Relaxed structures from a DFT study of a Si dangling bond (backed by two N and one O) near the interface of Si2N2O on Si(001)

They can include metastable forms and reference structures, such as a clean host or a free molecule. Learned potentials proposed many of the starting structures, and made any amorphous part.

A reaction's end (H8N50O25Si161), relaxed in r2SCAN:
244
Lattice="11.5491 0 0 0 11.5491 0 -0.0578 0.2343 28.0609" pbc="T T T"
O 7.356 7.474 0.104
N 11.325 0.231 0.169
N 3.5 3.333 0.359
Si 9.491 3.911 0.717
Si 6.537 11.483 0.672
Si 1.381 0.333 0.893
Si 5.1 3.699 0.921
Si 5.892 7.629 0.865
Si 1.365 7.767 0.908
Si 9.699 0.097 0.984
Si 10.478 7.806 0.991
Si 2.073 4.023 1.139
Si 1.898 9.808 2.038
Si 5.814 1.809 2.104
Si 9.622 5.869 2.078
Si 5.962 9.643 2.097
Si 9.525 2.062 2.248
Si 5.585 5.709 2.186
Si 9.757 9.674 2.251
Si 1.671 2.086 2.411
Si 1.921 5.98 2.365
Si 7.644 5.813 3.445
Si 3.898 9.757 3.377
Si 3.807 1.917 3.483
Si 7.624 1.989 3.59
Si 11.472 5.775 3.597
Si 7.786 9.617 3.568
Si 0.093 9.747 3.615
Si 11.359 2.042 3.741
Si 3.826 5.928 3.689
Si 3.829 0.045 4.883
Si 3.833 3.881 4.867
Si 7.671 3.937 4.895
Si 7.682 7.703 4.912
Si 11.533 7.765 4.916
Si 3.866 7.896 4.914
Si 7.698 11.581 4.909
Si 11.511 0.075 5.011
Si 11.475 3.947 5.048
Si 5.743 3.937 6.248
Si 1.926 0.072 6.294
Si 5.757 0.061 6.254
Si 1.928 3.894 6.269
Si 9.541 3.936 6.336
Si 9.604 7.749 6.297
Si 1.924 7.785 6.271
Si 5.768 7.802 6.299
Si 9.578 11.595 6.333
Si 5.761 2.01 7.608
Si 1.94 5.827 7.611
Si 5.735 5.842 7.636
Si 1.922 1.997 7.65
Si 9.58 1.995 7.665
Si 9.586 5.84 7.689
Si 1.899 9.699 7.654
Si 5.762 9.724 7.663
Si 9.576 9.676 7.684
Si -0.019 2.001 8.995
Si 3.848 2.023 8.993
Si 7.657 2.007 9.014
Si 0.011 5.801 8.981
Si 3.823 5.818 9.014
Si 7.65 5.834 9.027
Si -0.019 9.691 9.019
Si 3.83 9.715 9.019
Si 7.658 9.721 9.054
Si 0.006 7.722 10.321
Si 3.826 7.755 10.332
Si -0.017 0.094 10.363
Si 3.838 0.127 10.366
Si 7.66 0.119 10.408
Si -0.004 3.899 10.397
Si 3.819 3.905 10.417
Si 7.662 3.902 10.413
Si 7.644 7.764 10.359
Si 9.614 7.729 11.636
Si 9.615 0.106 11.727
Si 1.914 0.165 11.722
Si 5.721 7.725 11.71
Si 1.918 7.759 11.694
Si 5.728 0.128 11.773
Si 1.895 3.899 11.815
Si 5.735 3.882 11.793
Si 9.613 3.893 11.763
Si 9.626 9.656 12.947
Si 1.907 9.743 12.953
Si 5.697 9.676 12.987
Si 5.749 5.815 13.117
Si 1.924 5.872 13.115
Si 9.576 5.86 13.059
Si 9.658 1.982 13.178
Si 1.891 1.997 13.262
Si 5.722 2.011 13.257
Si 7.67 9.542 14.206
Si 3.774 9.699 14.339
Si 0.001 9.826 14.279
Si 11.494 5.992 14.389
Si 7.736 1.939 14.529
Si 3.853 5.802 14.511
Si 7.68 5.776 14.472
Si -0.031 2.041 14.692
Si 3.791 1.988 14.709
Si 7.661 11.367 15.595
Si 7.601 7.749 15.734
Si 3.779 7.805 15.721
Si -0.019 7.998 15.666
Si 0.003 4.191 15.85
Si 7.824 3.888 15.906
Si 3.799 11.444 15.91
Si 11.44 11.494 15.941
Si 3.808 4.005 16.088
Si 9.56 8.221 16.909
Si 5.848 10.693 16.896
Si 1.856 7.869 17.082
Si 5.652 8.178 17.063
Si 5.898 3.673 17.227
Si 9.368 11.12 17.168
Si 9.741 4.418 17.324
Si 1.8 4.646 17.328
Si 1.828 11.108 17.257
O 9.29 1.01 18.001
N 1.689 6.306 18.029
N 1.907 9.448 17.98
N 9.105 9.59 18.054
N 6.088 2.196 18.263
H 10.083 3.349 18.286
O 5.32 7.27 18.434
O 1.492 3.509 18.492
Si 9.772 6.581 18.465
N 1.932 0.663 18.602
N 6.31 4.697 18.625
Si 6.159 0.498 18.725
N 8.261 7.153 19.093
Si 1.729 2.208 19.419
Si 5.504 5.98 19.425
Si 8.854 1.461 19.485
Si 6.645 3.267 19.506
Si 8.301 8.848 19.479
N 11.022 7.046 19.646
N 4.86 11.214 19.604
Si 3.318 0.345 19.709
Si 1.117 6.557 19.683
Si 1.656 9.457 19.684
N 7.502 0.479 19.874
H 7.918 6.673 19.919
O 6.817 9.386 19.93
N 3.374 2.054 19.962
N 8.245 3.019 19.968
N 4.109 5.139 19.998
O 0.078 9.657 20.027
N 2.107 7.912 20.34
O 10.127 1.169 20.444
N 2.519 10.632 20.604
Si 4.119 3.414 20.663
Si 10.847 8.403 20.722
Si 5.513 10.011 20.747
O 5.712 3.122 20.845
N 1.339 5.313 20.784
O 6.272 6.475 20.833
N 0.81 2.488 20.938
N 9.228 8.788 20.945
Si 2.999 5.473 21.245
N 4.728 8.59 21.433
Si 7.495 0.337 21.591
Si 10.848 2.067 21.592
Si 8.435 3.268 21.685
O 10.047 3.497 21.788
Si 1.34 3.902 21.786
Si 3.076 8.13 21.809
N 3.058 3.878 21.877
N 6.028 11.135 21.987
H 7.694 4.441 22.127
Si 5.909 7.452 22.109
O -0.021 8.198 22.188
Si 2.419 10.78 22.278
N 8.716 10.979 22.338
N 8.038 1.772 22.489
N 3.052 6.582 22.52
Si 8.684 9.295 22.484
N 7.166 8.481 22.748
O 3.611 11.733 22.714
O 1.071 11.422 22.842
N 2.593 9.261 22.988
Si 5.131 0.324 23.216
N 10.752 1.423 23.216
Si 9.136 0.717 23.41
N 5.169 2.036 23.383
H 6.048 2.534 23.419
N 0.805 4.26 23.437
N 5.379 6.388 23.467
H 6.779 8.825 23.628
Si 11.098 8.076 23.748
Si 0.811 1.084 23.891
O 7.944 6.062 23.864
N 10.53 6.499 23.935
N 9.733 9.126 23.918
N 2.199 2.122 23.96
Si 3.773 5.974 23.993
Si 3.874 2.606 24.301
N 3.493 4.314 24.443
Si 11.315 5.101 24.423
Si 6.524 5.966 24.613
Si 2.195 9.363 24.644
Si 1.888 3.676 24.67
Si 9.207 5.943 24.822
N 0.878 8.22 24.847
N 5.399 11.352 24.813
H 1.786 10.7 24.95
N 8.517 11.566 24.905
N 9.869 4.352 25.014
H 5.211 10.406 25.118
O 6.546 4.464 25.223
Si 9.203 10.035 25.283
N 3.207 6.786 25.411
O 0.563 0.715 25.454
O 3.457 9.298 25.738
O 6.432 7.107 25.78
N 0.665 5.536 25.875
Si 1.509 6.985 25.877
N 4.124 2.074 25.97
Si 5.411 0.968 26.07
N 6.856 1.95 26.144
O 8.074 9.19 26.11
O 8.916 6.685 26.241
N 9.788 1.739 26.323
N 1.628 3.241 26.337
O 10.41 10.491 26.285
Si 8.252 0.979 26.368
Si 9.757 3.434 26.444
Si 10.974 0.478 26.545
Si 6.87 3.619 26.597
Si 7.699 7.703 26.605
Si 3.55 7.945 26.651
Si 2.938 2.433 27.145
Si 0.792 4.422 27.258
N 8.364 3.882 27.363
N 1.988 7.673 27.393
O 5.443 11.649 27.459
O 5.777 4.236 27.577
H 10.019 8.185 27.64
N 10.783 3.983 27.694
O 4.716 8.025 27.733
O 2.405 1.013 27.788
N 8.138 0.285 28.004

A reaction's end (H8N50O25Si161), relaxed in r2SCAN:
244
Lattice="11.5491 0 0 0 11.5491 0 -0.0578 0.2343 28.0609" pbc="T T T"
O 7.338 7.477 0.102
N 11.296 0.278 0.192
N 3.502 3.347 0.351
Si 9.491 3.943 0.695
Si 6.528 11.516 0.673
Si 1.367 0.328 0.882
Si 5.1 3.717 0.912
Si 5.873 7.635 0.86
Si 1.322 7.781 0.924
Si 9.677 0.135 0.995
Si 10.442 7.837 0.994
Si 2.072 4.02 1.129
Si 1.882 9.818 2.036
Si 5.808 1.833 2.107
Si 9.607 5.889 2.072
Si 5.947 9.66 2.082
Si 9.516 2.1 2.247
Si 5.577 5.721 2.186
Si 1.921 5.979 2.339
Si 9.738 9.705 2.256
Si 1.664 2.083 2.402
Si 7.634 5.828 3.446
Si 3.887 9.769 3.37
Si 3.798 1.934 3.48
Si 7.617 2.015 3.59
Si 11.468 5.794 3.581
Si 7.765 9.631 3.565
Si 0.078 9.764 3.617
Si 11.353 2.062 3.735
Si 3.816 5.944 3.683
Si 7.689 0.049 4.903
Si 3.819 0.059 4.877
Si 3.821 3.896 4.865
Si 7.662 3.955 4.9
Si 7.672 7.717 4.911
Si 11.525 7.778 4.912
Si 3.857 7.91 4.91
Si 11.503 0.095 5.009
Si 11.473 3.966 5.04
Si 5.732 3.952 6.248
Si 1.918 0.083 6.291
Si 5.749 0.073 6.25
Si 9.569 0.057 6.329
Si 1.92 3.907 6.27
Si 9.538 3.95 6.333
Si 1.916 7.796 6.269
Si 5.759 7.811 6.297
Si 9.596 7.758 6.294
Si 1.917 2.007 7.65
Si 5.753 2.02 7.606
Si 1.933 5.838 7.612
Si 5.727 5.852 7.639
Si 9.576 2.006 7.662
Si 9.581 5.85 7.69
Si 1.893 9.709 7.652
Si 5.756 9.734 7.659
Si 9.571 9.685 7.68
Si 3.842 2.029 8.994
Si 7.651 2.014 9.011
Si 11.524 2.006 8.995
Si 0.005 5.807 8.983
Si 3.816 5.825 9.016
Si 7.644 5.84 9.028
Si 3.824 9.721 9.018
Si 11.524 9.697 9.018
Si 7.652 9.726 9.051
Si 0.001 7.728 10.322
Si 3.822 7.761 10.333
Si -0.021 0.098 10.363
Si 3.834 0.13 10.367
Si 7.656 0.123 10.405
Si -0.008 3.903 10.398
Si 3.815 3.909 10.419
Si 7.658 3.907 10.414
Si 7.641 7.77 10.359
Si 9.611 7.731 11.638
Si 9.611 0.106 11.726
Si 1.91 0.165 11.724
Si 5.718 7.727 11.711
Si 1.914 7.762 11.695
Si 5.726 0.126 11.775
Si 1.892 3.9 11.817
Si 5.732 3.882 11.796
Si 9.61 3.894 11.765
Si 1.905 9.743 12.957
Si 5.696 9.674 12.994
Si 9.624 9.657 12.951
Si 5.748 5.816 13.12
Si 1.922 5.873 13.116
Si 9.575 5.861 13.061
Si 9.655 1.978 13.178
Si 1.889 1.996 13.264
Si 5.721 2.008 13.259
Si 7.67 9.536 14.214
Si 3.771 9.694 14.345
Si 0 9.824 14.284
Si 11.495 5.99 14.392
Si 7.736 1.931 14.532
Si 3.851 5.8 14.513
Si 7.68 5.773 14.475
Si 3.789 1.98 14.712
Si 11.515 2.033 14.692
Si 7.66 11.36 15.603
Si 7.612 7.742 15.746
Si 3.78 7.799 15.729
Si -0.013 7.995 15.672
Si -0.003 4.183 15.845
Si 7.825 3.881 15.906
Si 3.796 11.436 15.918
Si 11.444 11.489 15.949
Si 3.809 3.999 16.086
Si 9.574 8.209 16.927
Si 5.845 10.683 16.903
Si 1.857 7.859 17.094
Si 5.657 8.165 17.068
Si 5.9 3.66 17.225
Si 9.372 11.108 17.171
Si 9.742 4.412 17.329
Si 1.795 4.624 17.32
Si 1.83 11.09 17.273
O 9.285 0.997 18.004
N 1.672 6.283 18.02
N 1.905 9.438 18
N 9.118 9.582 18.064
N 6.085 2.185 18.262
H 10.091 3.331 18.276
O 5.326 7.248 18.433
O 1.499 3.471 18.474
Si 9.781 6.57 18.49
N 1.924 0.623 18.631
N 6.33 4.681 18.619
Si 6.139 0.488 18.732
N 8.267 7.149 19.099
Si 1.74 2.179 19.412
Si 5.513 5.954 19.419
Si 8.851 1.446 19.488
Si 6.659 3.251 19.501
Si 8.319 8.842 19.491
N 4.844 11.187 19.613
Si 1.115 6.528 19.679
N 11.02 7.018 19.693
Si 1.648 9.446 19.71
Si 3.299 0.307 19.761
N 7.485 0.485 19.88
H 7.914 6.669 19.921
O 6.84 9.396 19.932
N 3.385 2.023 19.958
N 8.262 3.014 19.961
N 4.123 5.097 19.983
O 0.067 9.629 20.042
N 2.104 7.878 20.309
O 10.126 1.144 20.442
Si 4.135 3.374 20.66
Si 5.523 10 20.747
N 2.482 10.621 20.677
O 5.731 3.097 20.844
N 1.355 5.266 20.758
O 6.285 6.443 20.829
Si 10.857 8.384 20.771
N 0.827 2.444 20.933
N 9.232 8.765 20.969
Si 3.01 5.421 21.225
N 4.747 8.56 21.375
Si 7.479 0.343 21.596
Si 10.866 2.031 21.586
Si 8.458 3.263 21.675
Si 3.107 8.075 21.744
O 10.072 3.464 21.787
Si 1.352 3.863 21.775
N 3.072 3.836 21.875
N 6.015 11.136 21.997
H 7.734 4.448 22.117
Si 5.917 7.441 22.087
O -0.017 8.258 22.255
N 8.703 10.979 22.329
Si 2.422 10.676 22.386
N 8.049 1.776 22.485
N 3.073 6.538 22.479
Si 8.664 9.298 22.489
N 7.146 8.489 22.738
O 3.592 11.695 22.743
N 2.652 9.133 22.953
O 1.128 11.226 23.146
Si 5.108 0.316 23.231
N 10.791 1.361 23.196
Si 9.141 0.711 23.398
N 5.148 2.033 23.384
H 6.024 2.538 23.375
N 0.797 4.252 23.403
N 5.394 6.388 23.452
H 6.726 8.862 23.591
H 2.049 8.805 23.697
Si 11.075 8.165 23.822
Si 0.835 1.05 23.942
O 7.961 6.088 23.866
N 10.556 6.55 23.946
N 9.671 9.152 23.949
N 2.185 2.139 23.969
Si 3.785 6.002 23.972
Si 3.858 2.628 24.302
Si 11.32 5.123 24.371
N 3.476 4.351 24.459
Si 6.535 5.973 24.599
Si 1.866 3.711 24.68
Si 9.227 5.988 24.824
N 5.375 11.348 24.833
N 8.475 11.606 24.89
N 9.884 4.392 24.999
N 0.751 8.362 25.026
H 5.019 10.452 25.145
O 6.55 4.471 25.205
Si 9.118 10.07 25.293
N 3.228 6.927 25.353
O 0.581 0.687 25.5
N 0.77 5.512 25.788
Si 1.522 7.021 25.776
O 6.421 7.1 25.777
N 4.119 2.096 25.969
Si 5.402 0.985 26.069
N 6.845 1.971 26.14
O 7.992 9.222 26.116
O 3.21 9.56 26.065
O 8.92 6.734 26.237
N 9.795 1.765 26.306
N 1.617 3.224 26.341
Si 1.483 9.595 26.325
O 10.288 10.539 26.327
Si 8.249 1.015 26.362
Si 9.764 3.461 26.421
Si 10.963 0.483 26.569
Si 6.867 3.638 26.585
Si 7.674 7.719 26.602
Si 3.555 8.062 26.611
Si 2.935 2.436 27.146
Si 0.808 4.435 27.236
N 8.368 3.906 27.34
N 1.903 7.816 27.315
O 5.426 11.687 27.47
O 5.784 4.262 27.573
H 10.001 8.221 27.639
N 10.784 4.047 27.664
O 4.692 7.981 27.718
O 2.412 1.023 27.805
N 8.126 0.329 28.006

A reaction's end (H8N50O25Si161), relaxed in HSE06:
244
Lattice="11.5491 0 0 0 11.5491 0 -0.0578 0.2343 28.0609" pbc="T T T"
O 7.343 7.486 0.094
N 11.327 0.227 0.165
N 3.506 3.323 0.369
Si 9.504 3.91 0.726
Si 6.545 11.497 0.674
Si 1.379 0.33 0.891
Si 5.1 3.692 0.94
Si 5.883 7.633 0.859
Si 1.361 7.759 0.907
Si 9.704 0.101 0.978
Si 10.474 7.804 1.01
Si 2.081 4.016 1.142
Si 1.891 9.803 2.039
Si 5.819 1.808 2.123
Si 9.624 5.865 2.092
Si 5.961 9.649 2.093
Si 5.583 5.713 2.19
Si 9.532 2.06 2.253
Si 9.757 9.68 2.255
Si 1.673 2.081 2.412
Si 1.922 5.976 2.366
Si 3.896 9.759 3.375
Si 3.807 1.913 3.488
Si 7.642 5.814 3.451
Si 7.632 1.991 3.598
Si 11.476 5.773 3.603
Si 7.783 9.619 3.568
Si 0.092 9.747 3.619
Si 11.363 2.041 3.746
Si 3.825 5.93 3.693
Si 3.827 0.043 4.887
Si 3.833 3.88 4.868
Si 7.672 3.939 4.901
Si 7.681 7.705 4.913
Si 11.532 7.764 4.918
Si 3.864 7.9 4.914
Si 7.699 11.58 4.912
Si 11.513 0.075 5.015
Si 11.478 3.946 5.053
Si 1.926 0.071 6.298
Si 5.757 0.061 6.256
Si 1.931 3.894 6.272
Si 5.742 3.937 6.25
Si 9.543 3.937 6.34
Si 9.603 7.75 6.298
Si 1.923 7.787 6.272
Si 5.767 7.803 6.299
Si 9.579 11.594 6.336
Si 5.76 2.009 7.609
Si 1.939 5.828 7.611
Si 5.734 5.842 7.636
Si 1.923 1.997 7.653
Si 9.58 1.995 7.667
Si 9.586 5.842 7.691
Si 1.898 9.699 7.657
Si 5.762 9.724 7.664
Si 9.576 9.675 7.685
Si 3.847 2.023 8.994
Si 7.656 2.007 9.014
Si 11.529 2.001 8.996
Si 0.011 5.801 8.981
Si 3.822 5.818 9.014
Si 7.648 5.834 9.028
Si 3.829 9.716 9.02
Si 11.529 9.691 9.021
Si 7.657 9.722 9.054
Si 0.005 7.722 10.321
Si 3.824 7.756 10.331
Si -0.018 0.094 10.363
Si 3.836 0.127 10.366
Si 7.659 0.119 10.408
Si -0.005 3.9 10.397
Si 3.816 3.905 10.416
Si 7.66 3.903 10.413
Si 7.643 7.765 10.359
Si 9.614 7.728 11.634
Si 9.614 0.106 11.727
Si 1.912 0.165 11.721
Si 5.719 7.728 11.707
Si 1.917 7.759 11.693
Si 5.726 0.13 11.773
Si 1.893 3.898 11.815
Si 5.733 3.883 11.791
Si 9.612 3.894 11.762
Si 9.626 9.655 12.946
Si 1.907 9.742 12.951
Si 5.694 9.678 12.987
Si 5.745 5.819 13.112
Si 1.921 5.872 13.114
Si 9.574 5.861 13.057
Si 9.656 1.982 13.177
Si 1.888 1.996 13.26
Si 5.719 2.011 13.254
Si 7.668 9.545 14.202
Si 3.772 9.698 14.339
Si 0.001 9.827 14.278
Si 11.492 5.993 14.389
Si 7.732 1.942 14.525
Si 3.85 5.803 14.508
Si 7.674 5.782 14.464
Si 3.787 1.984 14.707
Si 11.515 2.038 14.691
Si 7.657 11.368 15.591
Si 3.774 7.805 15.72
Si 7.598 7.755 15.728
Si -0.022 8 15.666
Si -0.002 4.19 15.847
Si 7.814 3.895 15.897
Si 3.795 11.439 15.909
Si 11.438 11.491 15.941
Si 3.805 4.003 16.081
Si 9.553 8.229 16.907
Si 5.845 10.688 16.894
Si 1.851 7.866 17.084
Si 5.652 8.174 17.057
Si 5.894 3.665 17.227
Si 9.364 11.12 17.164
Si 9.728 4.43 17.309
Si 1.797 4.643 17.325
Si 1.828 11.101 17.263
O 9.288 1.002 18.005
N 1.686 6.302 18.027
N 1.905 9.444 17.982
N 9.103 9.594 18.047
N 6.086 2.191 18.259
H 10.048 3.359 18.273
O 5.327 7.255 18.419
O 1.498 3.496 18.481
Si 9.77 6.59 18.459
N 1.939 0.656 18.608
N 6.305 4.685 18.623
Si 6.157 0.494 18.725
N 8.263 7.162 19.088
Si 1.732 2.205 19.42
Si 5.502 5.972 19.419
Si 8.849 1.457 19.485
Si 6.641 3.257 19.504
Si 8.304 8.856 19.473
N 11.022 7.043 19.639
N 4.861 11.213 19.603
Si 3.319 0.341 19.712
Si 1.117 6.553 19.68
Si 1.661 9.451 19.687
N 7.496 0.481 19.875
H 7.907 6.683 19.908
O 6.822 9.394 19.928
N 3.373 2.049 19.966
N 8.243 3.015 19.963
N 4.109 5.13 19.994
O 0.087 9.649 20.036
N 2.11 7.905 20.337
O 10.123 1.17 20.442
N 2.531 10.621 20.609
Si 4.119 3.413 20.659
Si 10.849 8.396 20.718
Si 5.519 10.016 20.749
O 5.709 3.117 20.841
N 1.343 5.31 20.78
O 6.265 6.473 20.825
N 0.808 2.49 20.933
N 9.233 8.796 20.936
Si 3 5.472 21.238
N 4.732 8.594 21.432
Si 7.495 0.338 21.59
Si 10.846 2.067 21.587
Si 8.435 3.26 21.677
O 10.044 3.492 21.78
Si 1.343 3.898 21.786
Si 3.081 8.131 21.801
N 3.059 3.879 21.874
N 6.027 11.14 21.99
H 7.695 4.432 22.122
Si 5.907 7.45 22.102
O -0.035 8.177 22.185
Si 2.424 10.774 22.284
N 8.71 10.978 22.339
N 8.042 1.768 22.484
N 3.069 6.582 22.508
Si 8.685 9.294 22.477
N 7.17 8.474 22.737
O 3.615 11.718 22.737
O 1.083 11.433 22.838
N 2.585 9.251 22.984
Si 5.135 0.324 23.226
N 10.754 1.42 23.207
Si 9.141 0.717 23.403
N 5.165 2.035 23.39
H 6.04 2.537 23.411
N 0.801 4.259 23.433
N 5.384 6.39 23.467
H 6.785 8.815 23.617
Si 11.091 8.069 23.746
Si 0.814 1.09 23.886
O 7.945 6.052 23.87
N 9.732 9.128 23.91
N 2.195 2.135 23.962
Si 3.776 5.976 23.987
N 10.525 6.496 23.953
Si 3.866 2.609 24.302
N 3.491 4.32 24.44
Si 11.312 5.097 24.423
Si 6.527 5.978 24.618
Si 2.183 9.349 24.64
Si 1.886 3.69 24.676
Si 9.204 5.939 24.834
N 0.872 8.206 24.843
N 5.411 11.36 24.823
H 1.751 10.682 24.936
N 8.529 11.577 24.904
N 9.872 4.354 25.027
H 5.197 10.422 25.134
O 6.548 4.49 25.257
Si 9.209 10.043 25.275
O 0.561 0.714 25.445
N 3.205 6.796 25.4
O 3.438 9.302 25.741
O 6.436 7.136 25.764
N 0.69 5.513 25.861
Si 1.511 6.977 25.867
N 4.125 2.08 25.97
Si 5.421 0.985 26.069
N 6.868 1.963 26.144
O 8.089 9.197 26.109
O 8.905 6.685 26.246
N 9.796 1.743 26.328
N 1.637 3.235 26.34
O 10.413 10.495 26.278
Si 8.26 0.986 26.37
Si 10.976 0.48 26.54
Si 9.764 3.436 26.454
Si 6.881 3.626 26.612
Si 7.699 7.716 26.601
Si 3.539 7.948 26.649
Si 2.943 2.43 27.15
Si 0.803 4.414 27.257
N 8.377 3.881 27.377
N 1.979 7.663 27.389
O 5.452 11.678 27.463
O 5.795 4.219 27.608
N 10.792 3.989 27.7
O 4.7 8.018 27.733
H 10.01 8.171 27.66
O 2.406 1.013 27.794
N 8.143 0.295 28.005

A reaction's end (H8N50O25Si161), relaxed in HSE06:
244
Lattice="11.5491 0 0 0 11.5491 0 -0.0578 0.2343 28.0609" pbc="T T T"
O 7.245 7.465 0.066
N 11.265 0.218 0.251
N 3.485 3.399 0.384
Si 9.502 3.928 0.702
Si 5.756 7.738 0.734
Si 6.509 11.533 0.701
Si 1.343 0.388 0.93
Si 5.089 3.757 0.95
Si 1.315 7.839 0.865
Si 10.431 7.846 1
Si 9.638 0.12 1.058
Si 2.04 4.098 1.124
Si 1.863 9.85 2.044
Si 5.787 1.86 2.13
Si 5.499 5.816 2.124
Si 9.587 5.896 2.066
Si 5.916 9.68 2.086
Si 9.498 2.109 2.27
Si 1.877 6.055 2.341
Si 9.707 9.688 2.29
Si 1.652 2.161 2.408
Si 7.58 5.87 3.396
Si 3.864 9.792 3.378
Si 3.78 1.954 3.49
Si 7.596 2.032 3.607
Si 11.437 5.816 3.583
Si 7.729 9.633 3.577
Si 0.06 9.779 3.624
Si 11.341 2.075 3.745
Si 3.777 5.974 3.673
Si 3.796 0.077 4.884
Si 7.666 0.059 4.907
Si 3.803 3.925 4.857
Si 7.626 3.998 4.876
Si 7.646 7.721 4.911
Si 11.507 7.792 4.916
Si 3.833 7.929 4.913
Si 11.489 0.107 5.014
Si 11.454 3.988 5.039
Si 5.711 3.972 6.241
Si 1.9 0.096 6.298
Si 5.728 0.087 6.252
Si 9.55 0.071 6.327
Si 1.904 3.926 6.265
Si 9.509 3.977 6.314
Si 1.897 7.81 6.272
Si 5.736 7.823 6.297
Si 9.575 7.774 6.291
Si 1.902 2.025 7.644
Si 5.737 2.038 7.597
Si 9.555 2.028 7.645
Si 1.921 5.852 7.612
Si 5.709 5.866 7.637
Si 9.568 5.866 7.685
Si 1.877 9.721 7.655
Si 5.74 9.746 7.657
Si 9.556 9.699 7.679
Si 3.828 2.043 8.986
Si 7.636 2.026 8.998
Si 11.507 2.022 8.982
Si -0.007 5.818 8.979
Si 3.804 5.836 9.017
Si 7.63 5.851 9.019
Si 3.811 9.732 9.016
Si 7.638 9.738 9.046
Si 11.51 9.707 9.019
Si -0.004 7.736 10.321
Si 3.815 7.773 10.332
Si 7.632 7.779 10.349
Si 3.824 0.144 10.357
Si 7.646 0.137 10.394
Si 11.518 0.114 10.354
Si -0.018 3.913 10.392
Si 3.804 3.917 10.414
Si 7.646 3.915 10.4
Si 9.602 7.735 11.627
Si 9.6 0.117 11.715
Si 1.904 0.175 11.716
Si 9.597 3.898 11.749
Si 5.715 7.74 11.704
Si 1.911 7.764 11.696
Si 5.717 0.142 11.763
Si 1.884 3.903 11.812
Si 5.725 3.888 11.784
Si 9.619 9.663 12.933
Si 1.908 9.751 12.947
Si 9.563 5.86 13.043
Si 5.701 9.692 12.981
Si 5.741 5.823 13.102
Si 1.923 5.87 13.116
Si 5.717 2.017 13.25
Si 9.648 1.988 13.167
Si 1.891 2.001 13.262
Si 7.672 9.565 14.206
Si 3.782 9.694 14.331
Si -0.005 9.821 14.261
Si 11.482 5.975 14.371
Si 7.73 1.949 14.524
Si 3.862 5.784 14.512
Si 7.668 5.786 14.454
Si 3.798 1.985 14.712
Si 11.51 2.032 14.676
Si 11.508 7.982 15.635
Si 7.676 11.383 15.608
Si 3.779 7.793 15.706
Si 7.588 7.759 15.713
Si 0.007 4.174 15.835
Si 7.822 3.905 15.891
Si 3.817 11.431 15.904
Si 11.437 11.483 15.921
Si 3.846 3.989 16.108
Si 9.543 8.223 16.89
Si 5.869 10.685 16.91
Si 1.835 7.833 17.035
Si 5.65 8.157 17.059
Si 1.833 11.087 17.22
Si 9.388 11.118 17.185
Si 5.955 3.648 17.284
Si 9.736 4.425 17.291
Si 1.811 4.619 17.31
N 1.882 9.412 17.909
N 1.677 6.28 17.994
N 9.099 9.58 18.04
O 9.383 0.969 18.079
N 6.197 2.181 18.302
H 10.012 3.354 18.265
Si 9.761 6.58 18.434
O 5.333 7.209 18.402
N 1.971 0.658 18.55
O 1.508 3.483 18.469
Si 6.249 0.484 18.75
N 6.372 4.661 18.682
N 8.252 7.147 19.066
Si 1.751 2.188 19.407
Si 5.517 5.946 19.431
Si 8.287 8.839 19.462
Si 3.381 0.338 19.607
Si 8.948 1.388 19.575
Si 6.733 3.235 19.574
N 11.015 7.035 19.605
Si 1.681 9.403 19.61
N 4.938 11.239 19.603
Si 1.107 6.531 19.65
N 7.568 0.434 19.917
N 3.407 2.037 19.924
H 7.905 6.667 19.889
O 6.8 9.356 19.931
N 4.119 5.107 19.999
O 0.118 9.633 20.014
N 8.339 2.955 20.06
N 2.106 7.867 20.292
N 2.66 10.537 20.431
O 10.185 1.018 20.554
Si 4.138 3.393 20.657
Si 10.842 8.393 20.681
N 1.331 5.295 20.762
O 6.253 6.475 20.833
Si 5.514 10.009 20.761
N 0.809 2.472 20.889
O 5.735 3.103 20.869
N 9.221 8.781 20.915
Si 2.989 5.452 21.233
N 4.694 8.597 21.464
Si 7.532 0.294 21.636
Si 11.004 1.816 21.723
Si 1.312 3.873 21.746
Si 8.572 3.156 21.778
Si 3.021 8.135 21.792
N 3.04 3.848 21.855
O 10.176 3.245 21.97
N 6.055 11.112 22.013
Si 5.861 7.433 22.11
Si 2.457 10.797 22.066
H 7.884 4.365 22.212
O 11.463 8.153 22.158
O 1.185 11.729 22.291
N 8.714 10.906 22.383
N 3.026 6.58 22.5
Si 8.653 9.234 22.468
N 8.093 1.69 22.57
N 7.141 8.428 22.734
O 3.662 11.637 22.669
N 2.407 9.314 22.866
Si 5.141 0.298 23.231
N 10.864 1.115 23.377
N 5.191 2.009 23.424
H 6.072 2.501 23.394
N 0.799 4.194 23.431
Si 9.178 0.605 23.474
N 5.343 6.362 23.466
H 6.775 8.777 23.619
Si 11.027 8.045 23.711
Si 1.04 0.62 23.911
O 7.929 6.003 23.867
N 10.512 6.452 23.907
N 9.659 9.061 23.922
Si 3.721 5.996 23.996
N 2.265 1.97 24.054
Si 3.909 2.602 24.338
N 3.452 4.304 24.427
Si 11.335 5.084 24.418
Si 1.866 9.693 24.468
Si 1.876 3.551 24.609
Si 6.501 5.945 24.601
Si 9.2 5.9 24.817
N 0.755 8.344 24.808
N 5.349 11.361 24.852
N 9.893 4.326 25.022
N 8.475 11.508 24.957
H 5.102 10.434 25.164
O 6.515 4.461 25.255
N 3.157 6.943 25.346
Si 9.186 9.99 25.292
O 6.425 7.114 25.736
O 3.08 9.576 25.651
O 0.696 0.754 25.756
Si 1.446 7.109 25.811
N 0.634 5.632 25.868
N 4.157 2.137 26.033
Si 5.406 0.99 26.093
N 6.859 1.948 26.157
O 8.89 6.646 26.236
O 8.103 9.16 26.171
O 10.441 10.49 26.234
H 1.509 0.811 26.328
N 9.777 1.709 26.319
N 1.631 3.309 26.318
Si 8.23 0.956 26.386
Si 9.77 3.414 26.445
Si 3.407 8.203 26.522
Si 10.897 0.456 26.649
Si 6.872 3.615 26.613
Si 7.677 7.67 26.594
Si 2.95 2.551 27.159
Si 0.786 4.499 27.215
N 1.911 7.808 27.336
N 8.38 3.864 27.36
O 5.421 11.682 27.487
O 5.809 4.227 27.624
O 4.642 8.298 27.555
O 2.302 1.094 27.728
N 10.8 3.976 27.687
H 9.941 8.222 27.66
N 8.115 0.307 28.04
